Relaxed surfaces of Li2MgTi3O8 (P213)

Miller indices refer to the conventional cell with roughly a = 8.4 Å. A slab's termination, or an adsorbate's site, needn't be the most stable one. Unless it was free, the lattice is the bulk crystal's, which may come from another functional.

A (100) slab (16 Li, 8 Mg, 64 O and 24 Ti atoms), relaxed in r2SCAN:
112
Lattice="8.3616 0 0 0 8.3616 0 0 0 31.4685" pbc="T T F"
Li 0.357 4.937 7.78
O 6.955 5.436 7.971
O 7.406 0.763 8.246
O 3.346 5.092 8.26
O 0.787 6.972 8.292
Li 1.011 0.873 8.365
O 5.098 3.284 8.458
Ti 7.397 7.362 8.545
O 3.06 1.301 8.583
Ti 3.196 3.166 8.649
O 1.232 3.338 8.574
Ti 5.241 5.206 8.595
O 5.293 7.192 8.649
Mg 6.292 1.973 9.306
Mg 2.183 6.236 9.394
Ti 3.029 0.95 10.437
Ti 0.89 3.129 10.408
O 3.057 3.072 10.449
O 5.278 5.355 10.432
O 7.199 7.296 10.406
O 1.178 1.215 10.501
Ti 5.274 7.325 10.515
O 3.229 7.462 10.514
O 5.119 0.938 10.59
O 7.416 3.116 10.572
O 1.057 5.12 10.655
Li 7.293 5.283 10.682
Li 8.347 0.027 11.58
Li 4.205 4.178 11.605
O 0.916 3.241 12.449
O 3.272 1.085 12.458
Ti 1.063 5.305 12.54
O 5.229 7.462 12.473
O 5.377 3.005 12.602
Ti 7.213 3.162 12.639
O 7.436 5.073 12.635
Li 3.148 7.324 12.586
Ti 5.146 1.045 12.688
O 7.194 1.168 12.713
O 1.024 7.158 12.739
O 2.996 5.204 12.76
Mg 2.053 2.12 13.602
Mg 6.279 6.299 13.662
O 5.353 1.034 14.536
O 7.336 2.978 14.548
Ti 3.17 5.24 14.614
O 1.158 5.341 14.575
O 0.917 0.898 14.663
Ti 7.295 1.11 14.732
Li 5.208 3.138 14.706
O 2.973 7.18 14.715
Ti 1.123 7.357 14.673
O 3.1 3.253 14.839
O 5.069 5.245 14.812
O 7.417 7.432 14.796
Li 0.018 4.206 15.709
Li 4.199 8.336 15.759
O 7.281 0.927 16.63
Ti 3.114 3.071 16.737
O 3.236 5.11 16.673
O 0.888 7.297 16.657
Li 1.027 1.042 16.763
O 5.098 3.283 16.806
Ti 5.304 5.185 16.795
O 7.154 5.363 16.754
O 3.156 1.203 16.92
O 1.172 3.147 16.933
O 5.339 7.201 16.893
Ti 7.351 7.302 16.854
Mg 2.098 6.244 17.807
Mg 6.233 2.061 17.866
O 5.205 5.385 18.729
O 7.177 7.338 18.708
Ti 3.032 1.018 18.83
O 3.013 3.012 18.755
Ti 0.965 3.136 18.78
O 3.255 7.47 18.834
O 1.196 1.175 18.867
Li 7.329 5.218 18.883
Ti 5.243 7.237 18.929
O 5.097 0.939 19.019
O 7.453 3.096 19.01
O 1.048 5.08 18.995
Li 0.024 0.003 19.863
Li 4.166 4.154 19.888
Li 3.112 7.26 20.786
O 5.237 7.423 20.813
O 3.235 1.064 20.897
O 0.938 3.243 20.879
O 7.238 1.109 21.02
O 5.359 2.966 20.967
Ti 7.209 3.23 21.031
O 7.41 5.081 20.955
Ti 1.093 5.218 20.953
O 1.097 7.187 21.037
Ti 5.071 1.052 21.06
O 3.018 5.247 21.062
Mg 6.363 6.306 22.075
Mg 2.112 2.207 22.163
Ti 7.377 1.015 22.819
O 1.112 5.351 22.819
O 5.413 0.843 22.894
O 7.241 2.879 22.885
Ti 3.217 5.18 22.923
Ti 1.06 7.336 22.874
O 0.918 0.897 23.011
Li 5.191 3.308 23.103
O 3.225 3.417 23.223
O 4.968 5.57 23.177
O 7.526 7.45 23.208
O 2.774 7.106 23.498
Li 4.538 7.606 23.688

A (110) slab (16 Li, 8 Mg, 64 O and 24 Ti atoms), relaxed in r2SCAN with the first 44 atoms held:
112
Lattice="8.3616 0 0 0 11.8251 0 0 0 26.7082" pbc="T T F"
O 5.363 1.576 11.749
O 0.925 1.387 11.756
O 5.385 4.352 11.765
Li 4.158 5.913 11.844
Mg 2.112 8.869 11.846
O 0.896 10.418 11.777
Mg 2.069 2.987 11.876
Ti 7.238 4.455 11.917
O 0.935 4.59 11.876
O 1.065 7.2 11.897
Li 7.324 7.379 11.876
O 5.205 7.6 11.892
O 5.341 10.184 11.876
Ti 7.36 10.282 11.921
Li 4.203 11.793 11.876
Ti 7.302 1.503 11.962
O 7.337 2.941 13.145
O 7.297 0.021 13.164
Li 1.037 0 13.343
O 7.437 5.793 13.263
Ti 5.24 8.783 13.329
O 7.18 8.996 13.256
Li 5.218 2.956 13.365
Ti 1.059 5.999 13.379
O 3.256 8.989 13.446
O 3.116 2.936 13.545
O 2.999 5.785 13.452
O 3.156 0.016 13.563
Ti 3.122 1.453 14.746
Li 0.023 2.988 14.832
Ti 3.179 4.5 14.787
O 1.16 4.597 14.832
O 1.024 7.181 14.816
Li 3.144 7.402 14.832
O 5.246 7.581 14.812
O 5.116 10.191 14.832
Ti 3.057 10.326 14.792
Mg 6.25 11.795 14.832
O 5.077 4.364 14.931
Mg 6.293 5.913 14.863
Li 8.339 8.869 14.864
O 1.204 10.429 14.944
O 1.182 1.38 14.959
O 5.106 1.57 14.952
O 7.569 11.556 7.243
O 2.8 11.628 7.427
O 3.204 8.867 7.589
Li 5.125 8.865 7.57
O 3.218 5.886 7.726
Ti 0.883 11.759 7.698
Ti 3.048 7.414 8.687
Ti 3.212 10.409 8.729
Mg 6.367 11.802 8.81
O 0.974 1.254 8.922
O 5.105 10.268 8.919
Li 3.245 1.348 8.983
O 5.196 1.493 8.966
O 5.044 4.249 8.956
O 5.144 7.548 8.981
O 1.115 10.441 8.961
O 1.266 4.489 9.139
Ti 3.182 4.579 9.075
O 1.196 7.332 9.093
Li 0.192 2.951 9.225
Li 0.156 8.86 9.242
Mg 5.862 5.857 9.479
Ti 5.207 2.721 10.232
O 3.247 2.956 10.24
O 3.25 8.899 10.212
Ti 0.967 5.927 10.294
O 3.103 5.946 10.278
O 2.972 11.679 10.268
Ti 5.244 8.872 10.385
Ti 1.16 0.032 10.516
O 7.23 2.935 10.542
O 7.471 5.851 10.472
O 7.133 8.984 10.484
O 7.45 11.796 10.535
O 3.049 0.021 16.167
Ti 5.341 2.924 16.192
O 3.269 2.985 16.173
O 2.952 5.798 16.224
O 3.29 8.93 16.236
Ti 1.063 5.909 16.323
O 7.153 3.102 16.44
O 7.284 8.835 16.431
Ti 5.148 8.854 16.414
O 7.428 0 16.468
Ti 1.026 0.236 16.477
O 7.431 5.882 16.497
Mg 1.681 8.924 17.229
Li 4.373 0.006 17.483
Li 4.336 5.921 17.466
O 5.377 7.45 17.615
Ti 7.363 10.203 17.633
O 5.446 10.292 17.569
O 1.016 1.463 17.742
Li 7.425 1.608 17.725
O 5.296 4.34 17.747
O 0.963 7.233 17.727
O 5.155 1.702 17.786
O 0.924 4.514 17.79
O 0.863 10.532 17.752
Mg 2.187 2.979 17.898
Ti 7.393 4.373 17.979
Ti 7.229 7.367 18.021
Ti 5.064 3.022 19.01
O 7.399 8.895 18.982
Li 0.944 5.917 19.138
O 7.385 5.914 19.119
O 6.981 3.154 19.281
O 3.389 3.225 19.465

A (100) slab (16 Li, 8 Mg, 64 O and 24 Ti atoms), relaxed in r2SCAN:
112
Lattice="8.3616 0 0 0 8.3616 0 0 0 31.3781" pbc="T T F"
Li 4.833 0.422 7.792
O 6.838 0.71 8.038
O 6.932 5.603 7.974
O 3.308 5.064 8.248
Li 1.189 0.999 8.333
O 0.824 7.468 8.341
O 5.115 3.301 8.398
O 3.229 1.26 8.537
O 1.274 3.11 8.546
Ti 7.411 7.401 8.462
Ti 3.188 3.19 8.624
Ti 5.247 5.211 8.557
O 5.054 7.158 8.629
Mg 2.08 6.281 9.242
Mg 6.298 2.056 9.353
Ti 0.923 3.137 10.346
O 7.155 7.335 10.328
O 3.055 3.086 10.422
O 5.322 5.343 10.398
Ti 3.032 0.922 10.452
O 1.2 1.211 10.48
Ti 5.252 7.29 10.506
O 3.179 7.45 10.506
O 5.12 0.928 10.566
O 7.438 3.123 10.551
O 1.053 5.126 10.572
Li 7.334 5.297 10.578
Li 8.349 0.018 11.519
Li 4.208 4.187 11.565
O 3.282 1.087 12.428
O 0.928 3.258 12.416
O 5.212 7.451 12.44
Ti 1.083 5.308 12.471
Ti 5.173 1.056 12.646
O 5.391 3.007 12.554
Ti 7.235 3.186 12.594
O 7.445 5.084 12.576
Li 3.143 7.327 12.563
O 7.2 1.167 12.669
O 3.001 5.21 12.713
O 1.021 7.159 12.692
Mg 2.054 2.124 13.563
Mg 6.284 6.294 13.619
O 5.363 1.037 14.494
O 7.346 2.983 14.505
O 1.16 5.342 14.522
O 0.921 0.896 14.618
Ti 3.169 5.24 14.574
Ti 1.12 7.349 14.624
Ti 7.307 1.117 14.687
Li 5.216 3.144 14.661
O 2.972 7.179 14.672
O 3.108 3.255 14.793
O 5.069 5.247 14.767
O 7.417 7.431 14.752
Li 0.026 4.209 15.667
Li 4.207 8.334 15.711
O 7.289 0.926 16.585
O 3.236 5.111 16.626
O 0.888 7.295 16.611
Li 1.035 1.037 16.717
Ti 3.126 3.063 16.692
O 7.152 5.363 16.706
O 5.102 3.285 16.76
Ti 5.3 5.193 16.754
Ti 7.35 7.303 16.804
O 3.165 1.198 16.873
O 1.182 3.144 16.884
O 5.341 7.2 16.856
Mg 6.235 2.057 17.815
Mg 2.103 6.248 17.76
O 3.019 3.014 18.709
Ti 0.992 3.125 18.732
O 5.202 5.384 18.686
O 7.181 7.333 18.665
Ti 3.054 0.995 18.784
O 1.21 1.174 18.824
Li 7.324 5.216 18.815
O 3.264 7.458 18.802
O 1.031 5.092 18.938
Ti 5.264 7.234 18.907
O 5.109 0.923 18.962
O 7.463 3.093 18.95
Li 0.027 8.355 19.813
Li 4.168 4.163 19.859
O 3.258 1.057 20.828
O 0.939 3.253 20.812
Li 3.153 7.245 20.8
O 5.234 7.416 20.806
O 5.381 2.97 20.898
Ti 7.213 3.259 20.926
O 7.36 5.092 20.872
Ti 1.072 5.253 20.873
Ti 5.104 1.043 21.032
O 7.236 1.094 20.956
O 1.141 7.199 20.98
O 2.974 5.207 21.05
Mg 2.117 2.125 22.025
Mg 6.261 6.261 22.136
O 0.873 5.384 22.749
Ti 7.369 0.991 22.754
O 5.455 1.071 22.832
O 7.41 2.921 22.841
Ti 1.066 7.332 22.821
Ti 3.23 5.142 22.916
O 0.934 0.88 22.98
Li 5.37 3.182 23.045
O 5.005 5.075 23.037
O 7.489 7.478 23.13
O 2.657 3.471 23.34
O 2.751 6.939 23.405
Li 0.652 3.758 23.586

A (320) slab (40 Li, 20 Mg, 160 O and 60 Ti atoms), relaxed in r2SCAN with the first 138 atoms held:
280
Lattice="8.3616 0 0 0 30.1483 0 0 0 28.7778" pbc="T T F"
O 7.297 22.959 11.597
O 3.285 7.938 11.73
Ti 3.179 15.437 11.748
O 1.065 0.099 11.763
Li 7.324 0.279 11.778
O 5.205 0.492 11.836
Ti 5.183 7.77 11.835
O 1.16 15.524 11.812
Li 1.037 22.903 11.769
O 7.201 7.795 11.94
O 5.077 15.275 11.863
Mg 2.112 1.745 12.04
O 3.156 22.876 11.988
Mg 6.293 16.808 12.099
O 3.02 10.758 12.2
O 7.337 25.826 12.151
O 5.341 3.029 12.328
O 0.896 3.278 12.276
Ti 1.002 10.783 12.305
O 1.024 18.061 12.303
Ti 7.36 3.116 12.391
O 7.466 10.615 12.41
Li 3.144 18.274 12.362
O 5.246 18.454 12.377
Li 5.218 25.798 12.371
O 3.116 25.742 12.542
Li 4.203 4.607 12.643
Li 8.339 19.706 12.681
O 0.925 6.021 12.804
O 5.363 6.209 12.834
O 3.246 13.655 12.787
O 7.437 28.599 12.826
Ti 5.304 13.589 12.911
O 5.116 21.009 12.909
Ti 3.057 21.149 12.896
Ti 7.302 6.095 13.029
O 7.157 13.718 13.042
O 2.999 28.555 13.01
Ti 1.059 28.778 12.981
O 1.204 21.22 13.065
Mg 2.069 7.567 13.235
Mg 6.25 22.582 13.223
O 7.18 1.593 13.448
O 5.385 8.928 13.394
O 2.976 16.43 13.417
Ti 3.122 24.053 13.43
Ti 5.24 1.37 13.478
O 0.935 9.139 13.55
Ti 1.123 16.559 13.547
O 3.256 1.549 13.632
Ti 7.238 8.999 13.563
O 1.182 23.94 13.625
O 7.427 16.493 13.672
O 5.106 24.127 13.655
Li 4.158 10.442 13.778
Li 0.023 25.541 13.815
O 7.297 4.406 13.916
O 3.285 19.533 14.049
Li 1.037 4.351 14.088
O 1.065 11.694 14.082
Li 7.324 11.874 14.097
Ti 3.179 27.032 14.067
O 1.16 27.119 14.131
O 5.205 12.088 14.155
Ti 5.183 19.365 14.154
O 5.077 26.871 14.182
O 3.156 4.323 14.307
O 7.201 19.391 14.259
Mg 2.112 13.341 14.359
Mg 6.293 28.403 14.419
O 7.337 7.273 14.47
O 3.02 22.353 14.519
O 5.341 14.624 14.647
O 0.896 14.873 14.596
Ti 1.002 22.379 14.624
O 1.024 29.656 14.622
Li 5.218 7.245 14.69
Ti 7.36 14.711 14.71
O 7.466 22.21 14.729
Li 3.144 29.87 14.681
O 5.246 30.049 14.696
O 3.116 7.19 14.862
Li 8.339 1.153 15
Li 4.203 16.202 14.962
O 7.437 10.047 15.145
O 0.925 17.617 15.123
O 3.246 25.251 15.106
O 5.116 2.456 15.228
Ti 3.057 2.597 15.215
O 5.363 17.804 15.153
Ti 5.304 25.184 15.23
O 2.999 10.002 15.33
Ti 1.059 10.226 15.3
Ti 7.302 17.691 15.348
O 1.204 2.668 15.384
O 7.157 25.313 15.361
Mg 6.25 4.029 15.543
Mg 2.069 19.162 15.554
Ti 3.122 5.501 15.749
O 5.385 20.523 15.713
O 2.976 28.026 15.736
Ti 5.24 12.965 15.797
O 7.18 13.189 15.767
O 1.182 5.387 15.944
Ti 7.238 20.594 15.882
O 0.935 20.735 15.869
Ti 1.123 28.155 15.867
O 5.106 5.574 15.974
O 3.256 13.144 15.952
O 7.427 28.089 15.991
Li 0.023 6.989 16.134
Li 4.158 22.038 16.097
O 7.297 16.001 16.235
O 3.285 0.981 16.368
Ti 3.179 8.48 16.386
Li 1.037 15.946 16.407
O 1.065 23.29 16.401
Li 7.324 23.47 16.416
Ti 5.183 0.812 16.473
O 5.077 8.318 16.501
O 1.16 8.567 16.45
O 5.205 23.683 16.475
O 7.201 0.838 16.578
O 3.156 15.918 16.626
Mg 6.293 9.85 16.738
Mg 2.112 24.936 16.678
O 3.02 3.8 16.838
O 7.337 18.868 16.79
Ti 1.002 3.826 16.943
O 1.024 11.103 16.941
O 0.896 26.469 16.915
O 7.466 3.658 17.048
Li 3.144 11.317 17
O 5.246 11.497 17.015
Li 5.218 18.84 17.009
O 5.341 26.22 16.966
Ti 7.36 26.307 17.03
O 3.116 18.785 17.181
O 3.253 29.706 7.435
O 3.171 2.535 7.851
Li 5.071 2.577 7.879
O 3.464 21.005 8.204
O 5.042 27.787 8.287
O 6.973 21.29 8.366
O 3.24 5.473 8.492
Ti 3.11 28.183 8.487
Ti 5.148 20.763 8.595
O 1.244 28.037 8.553
Ti 3.066 0.911 8.668
Li 0.411 26.284 8.79
O 5.149 0.939 8.93
Mg 5.972 29.363 8.861
O 1.176 0.734 9.003
O 3.141 8.386 9.069
Li 5.042 8.407 9.064
Ti 3.012 3.84 9.267
O 3.262 26.42 9.45
Li 0.213 2.285 9.532
O 5.095 3.584 9.47
O 0.995 18.669 9.507
O 5.274 19.165 9.463
Mg 2.141 20.271 9.547
O 1.203 3.843 9.583
Li 7.337 18.571 9.609
O 7.116 26.461 9.62
O 3.243 11.297 9.683
Ti 5.13 26.428 9.657
Ti 3.062 6.751 9.814
Ti 0.954 29.329 9.948
O 3.054 29.276 9.942
O 5.087 6.815 10.107
Ti 7.528 21.522 10.13
O 0.9 21.705 10.11
O 7.439 29.184 10.094
O 1.212 6.569 10.159
O 3.195 14.143 10.225
Li 5.077 14.283 10.195
O 5.283 21.627 10.225
O 0.692 24.803 10.203
Mg 5.85 5.108 10.286
O 5.427 24.692 10.266
O 3.248 2.009 10.428
Ti 3.06 9.712 10.513
O 7.522 16.922 10.549
Li 4.275 23.141 10.483
Ti 5.255 1.987 10.57
O 5.128 9.394 10.618
Ti 0.963 17.285 10.649
O 7.138 2.105 10.727
Li 0.217 8.076 10.651
O 2.976 16.895 10.727
O 1.199 9.627 10.812
Ti 7.358 24.661 10.77
Mg 2.042 26.026 10.945
O 3.047 4.917 11.039
Ti 3.006 12.571 11.038
O 7.183 20.033 11.128
Ti 1.126 4.997 11.15
Ti 5.209 19.887 11.198
O 5.335 27.479 11.153
O 0.897 27.658 11.232
O 7.432 4.911 11.329
Mg 5.951 10.92 11.304
O 5.175 12.632 11.285
O 3.257 20.099 11.32
Ti 7.297 27.541 11.271
O 1.144 12.396 11.381
Li 4.142 29.023 11.592
Li 0.175 13.986 11.728
Li 4.356 27.758 17.05
Li 8.323 12.721 17.186
O 3.251 6.685 17.448
O 5.325 29.348 17.397
Mg 1.771 0.676 17.474
O 5.078 14.085 17.546
Ti 3.116 14.203 17.506
O 7.438 21.645 17.458
O 0.994 29.111 17.493
Ti 5.307 6.599 17.628
O 1.154 14.265 17.625
O 3.002 21.711 17.65
Ti 1.029 21.857 17.579
O 7.228 6.679 17.739
Ti 7.187 29.173 17.74
Mg 6.223 15.718 17.833
O 5.38 1.969 17.966
Ti 3.177 17.083 18.007
Li 4.398 3.52 18.127
O 2.957 9.491 18.051
Ti 5.144 24.459 18.129
O 7.157 24.849 18.05
O 0.947 2.202 18.159
Ti 1.075 9.609 18.208
O 3.341 24.822 18.229
Ti 7.241 1.883 18.265
O 7.429 9.586 18.349
Li 0.095 18.603 18.294
Mg 1.669 6.487 18.492
O 1.246 17.052 18.512
O 5.393 5.026 18.619
O 4.873 16.941 18.574
O 1.102 20.117 18.552
Ti 3.347 20.222 18.648
Li 0.896 27.461 18.583
O 7.375 27.601 18.553
O 0.906 4.781 18.671
O 3.258 12.56 18.684
O 5.08 20.039 18.667
Ti 5.135 12.415 18.83
O 7.235 12.467 18.835
Ti 7.242 4.845 18.964
O 7.424 0.298 19.094
Ti 0.949 15.316 19.121
O 5.384 7.752 19.195
Li 4.394 9.311 19.245
O 2.935 15.283 19.157
Mg 6.322 21.472 19.23
Li 3.156 23.172 19.169
O 0.914 8.011 19.308
O 7.442 15.324 19.328
O 1.094 22.579 19.315
O 5.176 23.075 19.271
Ti 7.193 7.756 19.511
Li 0.861 3.188 19.713
O 7.322 3.21 19.708
O 0.969 10.656 19.848
O 5.357 10.862 19.775
Mg 1.792 12.381 19.916
Li 4.592 15.46 19.988
Ti 7.247 10.684 20.11
O 5.425 13.707 20.225
Ti 0.967 20.981 20.183
O 7.421 6.123 20.286
Ti 7.291 13.561 20.291
O 2.792 20.454 20.412
O 0.862 13.957 20.491
O 7.645 20.739 20.574
Li 0.891 9.019 20.899
O 7.352 9.06 20.927
O 7.434 12.038 21.343

A (210) slab (24 Li, 12 Mg, 96 O and 36 Ti atoms), relaxed in r2SCAN with the first 60 atoms held:
168
Lattice="8.3616 0 0 0 18.6972 0 0 0 26.4461" pbc="T T F"
O 3.156 10.7 11.089
Li 4.158 16.838 11.323
Li 8.339 7.469 11.384
O 7.337 13.607 11.617
O 2.976 4.127 11.708
O 5.116 8.733 11.772
Ti 3.057 8.874 11.776
Li 5.218 13.552 11.832
O 1.065 18.042 11.78
Li 7.324 18.219 11.817
Ti 1.123 4.239 11.853
O 5.205 18.423 11.902
O 7.427 4.158 11.969
O 1.204 8.924 11.952
O 3.116 13.476 11.995
Mg 2.112 0.944 12.259
Mg 6.25 10.255 12.279
O 7.437 16.275 12.631
O 5.341 2.183 12.704
O 0.896 2.436 12.684
O 3.285 7.128 12.72
Ti 3.122 11.69 12.666
Ti 7.36 2.261 12.778
Ti 5.183 6.948 12.803
O 1.182 11.553 12.845
O 2.999 16.208 12.808
Ti 1.059 16.434 12.806
O 7.201 6.96 12.91
O 5.106 11.735 12.898
Li 4.203 3.709 13.213
Li 0.023 13.118 13.233
O 0.925 5.093 13.548
O 3.02 9.868 13.536
Ti 5.24 0.394 13.64
O 7.18 0.619 13.638
O 5.363 5.275 13.601
Ti 1.002 9.88 13.643
O 7.466 9.7 13.726
O 1.16 14.645 13.742
Ti 3.179 14.567 13.668
O 3.256 0.552 13.815
Ti 7.302 5.138 13.78
O 5.077 14.392 13.762
Mg 2.069 6.573 14.168
Mg 6.293 15.883 14.187
O 7.297 3.352 14.451
O 5.385 7.904 14.494
O 3.246 12.67 14.478
O 1.024 17.101 14.544
Li 1.037 3.276 14.615
Ti 5.304 12.589 14.593
Li 3.144 17.306 14.629
Ti 7.238 7.953 14.67
O 0.935 8.094 14.675
O 7.157 12.7 14.738
O 5.246 17.482 14.666
O 3.156 3.221 14.829
Li 4.158 9.359 15.062
Li 8.339 18.687 15.123
O 7.337 6.128 15.357
O 3.319 18.109 7.409
O 2.8 11.673 7.792
Li 3.337 6.381 7.944
O 1.259 6.609 8.012
O 5.096 16.066 8.019
O 3.225 2.277 8.247
Li 7.058 6.626 8.151
O 7.539 11.585 8.233
Ti 3.103 16.461 8.241
Li 5.13 2.344 8.264
O 5.15 6.951 8.254
O 1.28 16.394 8.285
Ti 1.222 11.528 8.361
Ti 3.081 0.567 8.819
Mg 6.015 17.574 8.768
O 7.505 4.928 8.851
O 3.009 4.934 9.047
O 5.427 9.658 9.043
O 0.924 9.851 9.003
O 3.286 14.621 9.031
O 1.199 0.374 9.129
O 5.202 0.585 9.099
Ti 0.908 5.186 9.078
Ti 7.201 9.895 9.222
Li 4.176 11.189 9.154
O 7.179 14.462 9.186
Ti 5.118 14.588 9.195
Mg 1.327 8.022 9.31
O 7.426 8.069 9.639
Ti 5.147 7.845 9.732
O 5.37 12.754 9.708
Li 0.197 1.819 9.799
Ti 7.249 12.719 9.817
O 3.077 17.349 9.834
Ti 0.94 17.374 9.824
Ti 3.166 3.371 9.874
O 0.956 12.571 9.861
O 5.107 3.171 10.011
O 1.17 3.397 10.021
O 7.451 17.192 9.978
O 3.191 7.971 10.054
Mg 6.309 4.691 10.395
Mg 2.074 14.046 10.43
O 3.272 1.414 10.725
O 1.019 5.953 10.764
O 7.302 10.866 10.763
O 5.365 15.407 10.802
Ti 5.272 1.387 10.858
Li 3.209 6.032 10.921
O 0.917 15.559 10.94
O 7.16 1.479 11.014
O 5.295 6.291 10.951
Li 0.988 10.835 11.007
Ti 7.346 15.349 10.994
Li 5.169 5.993 15.439
O 2.979 15.349 15.433
O 5.098 1.268 15.506
Ti 3.165 1.479 15.452
O 1.114 10.536 15.495
Li 7.389 10.795 15.525
O 1.185 1.42 15.644
Ti 1.092 15.441 15.589
O 3.122 5.962 15.684
O 5.2 10.874 15.682
O 7.453 15.414 15.721
Mg 6.255 2.782 16.016
Mg 2.128 12.137 16.051
O 7.372 8.857 16.392
O 5.35 13.43 16.425
O 0.926 13.656 16.435
O 3.27 18.332 16.468
Ti 3.068 4.109 16.629
O 5.137 4.257 16.585
Ti 7.347 13.457 16.572
Li 4.378 15.008 16.647
Ti 5.121 18.15 16.622
O 7.258 18.175 16.612
O 1.189 4.073 16.738
Ti 0.966 8.983 16.715
O 3.245 8.759 16.808
Mg 5.508 8.806 17.136
Ti 3.02 6.932 17.225
Ti 0.937 2.24 17.251
O 2.998 2.366 17.26
Li 8.357 5.639 17.292
O 1.021 16.243 17.347
O 5.38 16.453 17.317
O 7.467 2.207 17.415
O 5.105 6.976 17.443
O 1.246 7.169 17.403
Ti 5.088 11.642 17.368
O 7.19 11.893 17.4
O 3.324 11.899 17.596
Ti 7.262 16.261 17.627
Mg 1.834 17.951 17.678
Ti 5.403 5.3 18.085
O 5.46 0.434 18.162
Ti 7.284 0.366 18.205
O 3.358 5.243 18.213
O 0.969 9.877 18.192
Li 0.949 14.484 18.183
O 7.405 14.551 18.199
Li 2.877 10.202 18.296
O 0.915 0.762 18.427
O 5.439 10.219 18.435
Li 7.518 10.447 18.502
O 6.981 5.154 18.654
O 7.5 17.415 19.037

A (201) slab (24 Li, 12 Mg, 96 O and 36 Ti atoms), relaxed in r2SCAN:
168
Lattice="8.3616 0 0 0 18.6972 0 0 0 27.0129" pbc="T T F"
O 5.211 4.546 7.292
Li 3.334 4.503 7.534
O 3.154 18.303 7.645
Li 5.028 18.278 7.557
O 1.227 1.571 8.348
O 3.389 6.184 8.312
O 5.051 1.325 8.42
Ti 5.167 5.994 8.365
Ti 3.095 1.22 8.516
O 5.538 11.071 8.503
Mg 5.681 3.18 8.614
O 7.316 6.145 8.554
O 3.191 15.436 8.569
O 5.533 7.921 8.906
Li 4.521 9.569 8.881
Li 0.203 0.111 9.026
O 3.023 3.192 8.978
O 6.772 13.712 9.097
O 0.844 8.155 9.229
Ti 3.004 17.076 9.163
O 7.543 3.283 9.332
Ti 5.368 12.548 9.319
O 5.25 17.344 9.261
Ti 1.141 3.106 9.431
O 3.395 12.768 9.366
O 1.132 17.232 9.432
Ti 7.281 7.919 9.47
Mg 2.095 6.66 9.637
Mg 6.288 15.553 9.746
O 5.442 4.97 9.928
O 1.015 4.975 10.004
O 3.245 0.416 10.136
Ti 7.452 5.166 10.112
Ti 3.036 14.335 10.13
Ti 5.416 0.264 10.184
O 7.21 0.57 10.27
O 7.45 9.606 10.294
O 2.973 9.677 10.334
Ti 1.015 9.66 10.419
O 1.17 14.558 10.446
Li 8.162 13.22 10.475
O 4.891 14.552 10.605
Li 4.104 3.769 10.747
O 7.259 6.872 11
Li 3.116 11.652 11.024
O 2.944 16.397 10.993
O 5.392 2.224 11.062
O 0.981 2.338 11.058
Ti 0.998 16.271 11.056
Li 5.219 6.892 11.232
O 0.981 11.413 11.193
O 5.336 11.944 11.175
Ti 7.259 2.318 11.302
O 3.151 7.056 11.306
O 7.424 16.24 11.265
Mg 2.121 0.856 11.697
Mg 6.314 10.343 11.696
O 7.338 4.139 11.85
Ti 3.298 8.924 12.03
O 5.214 18.437 11.988
Li 1.053 4.206 12.088
O 1.146 8.959 12.072
O 3.184 13.501 12.094
Li 7.316 18.182 12.096
O 5.129 8.839 12.206
Ti 5.024 13.551 12.206
O 0.993 18.083 12.227
O 3.153 4.295 12.26
O 7.184 13.623 12.313
Li 4.167 16.78 12.48
Li 8.316 7.455 12.606
O 7.161 1.489 12.903
Ti 3.019 6.023 12.919
O 2.975 10.596 12.957
Ti 1.133 10.926 13.01
Ti 7.185 15.394 13.03
O 0.941 15.607 13.045
Ti 5.159 1.309 13.097
O 3.266 1.537 13.079
O 1.158 6.008 13.077
O 5.12 6.187 13.083
O 5.357 15.329 13.107
O 7.452 10.807 13.23
Mg 6.233 4.619 13.444
Mg 2.052 14.078 13.569
O 3.271 7.891 13.782
O 1.176 3.369 13.906
O 0.939 12.511 13.93
O 5.339 12.689 13.936
O 7.447 17.16 13.934
Ti 0.978 17.388 13.916
O 5.122 3.09 13.968
Ti 3.004 3.303 13.983
Ti 5.314 7.772 14.003
O 7.155 8.101 14.056
Ti 7.2 12.674 14.094
O 2.98 17.208 14.109
Li 4.135 11.242 14.407
Li 8.348 1.918 14.533
O 3.003 5.074 14.7
O 5.174 0.614 14.786
Ti 0.843 5.146 14.807
O 0.948 9.858 14.807
O 7.334 14.403 14.753
Li 3.136 0.515 14.917
O 7.365 5.196 14.919
O 5.327 9.738 14.941
Li 5.233 14.491 14.925
O 1.034 0.26 15.025
Ti 7.479 9.773 14.983
O 3.157 14.558 15.163
Mg 2.133 8.354 15.317
Mg 6.302 17.841 15.316
O 3.243 2.457 15.748
O 7.332 11.642 15.707
Ti 3.078 16.38 15.711
O 1.155 6.753 15.838
O 5.162 7.284 15.82
Li 1.038 11.805 15.78
O 7.125 2.3 16.02
Ti 5.179 2.426 15.957
Li 7.297 7.045 15.988
O 3.078 11.826 16.013
O 5.162 16.359 15.955
O 1.212 16.473 15.951
Li 8.285 14.928 16.266
O 0.71 4.146 16.408
Li 3.981 5.477 16.538
O 5.351 4.139 16.567
Ti 5.196 9.037 16.594
O 7.154 9.02 16.679
O 3.269 9.091 16.718
O 3.029 18.128 16.743
Ti 1.235 18.433 16.829
Ti 7.216 4.363 16.883
Ti 3.271 13.531 16.901
O 7.426 18.282 16.877
O 5.196 13.722 17.008
O 1.261 13.727 17.085
Mg 2.107 3.144 17.267
Mg 6.276 12.037 17.375
Ti 3.1 10.778 17.543
O 5.312 1.465 17.581
O 7.576 5.929 17.647
Ti 5.322 15.591 17.582
Ti 1.188 6.149 17.694
O 3.362 15.414 17.681
O 1.069 1.353 17.752
Ti 7.185 1.622 17.85
O 5.025 10.542 17.784
O 2.591 4.985 17.916
O 7.204 15.506 18.035
Li 4.384 18.586 17.987
Li 0.34 9.128 18.132
O 1.352 10.776 18.107
O 7.372 3.261 18.444
Mg 1.5 15.517 18.399
O 1.357 7.626 18.51
O 3.135 12.553 18.459
Ti 7.276 17.477 18.497
Ti 0.986 12.703 18.648
O 0.87 17.372 18.593
O 7.57 12.513 18.701
O 5.408 17.126 18.665
O 7.335 0.394 19.368
Li 0.847 0.419 19.456
Li 7.514 14.194 19.479
O 1.03 14.151 19.721
